Relaxed structures from a DFT study of a free-standing (101) film of 4 cation layers cut from anatase (I41/amd) TiO2; at -2% biaxial strain, bare

They can include metastable forms, forms that only their symmetry keeps from distorting, and reference structures, such as a clean host or a free molecule. Many lattices were held, and may come from another functional. Learned potentials proposed many of the starting structures, and made any amorphous part.

A bulk crystal (TiO2), relaxed in r2SCAN+rVV10 with the lattice of the film's plane held:
{"group": "C2/m", "cell": {"a": 10.045, "b": 3.699, "c": 3.819, "beta": 110.15}, "sites": [["O", "4i", 0.084, 0.5, 0.3272], ["O", "4i", 0.1661, 0, 0.901], ["Ti", "4i", 0.1219, 0.5, 0.8582]]}

A film (16 O and 8 Ti atoms), relaxed in r2SCAN+rVV10:
24
Lattice="3.6992 0 0 1.8496 5.0226 0 0 0 27" pbc="T T F"
O 3.707 3.249 7.001
O 3.707 0.36 7.561
Ti 3.706 4.86 7.826
O 1.857 1.745 8.513
Ti 3.707 2.149 8.468
O 3.706 3.969 9.367
O 3.706 1.738 10.521
Ti 3.705 3.471 11.327
O 1.855 3.891 11.373
O 1.855 0.318 12.061
Ti 3.704 0.711 12.119
O 3.703 2.489 12.916
O 3.702 0.294 14.084
Ti 3.7 2.073 14.881
O 1.851 2.466 14.938
O 3.7 3.915 15.627
Ti 1.851 4.335 15.673
O 3.699 1.046 16.479
O 1.85 3.837 17.633
Ti 3.697 0.634 18.532
O 1.848 1.039 18.487
Ti 1.849 2.946 19.174
O 3.698 2.423 19.44
O 1.847 4.557 19.999
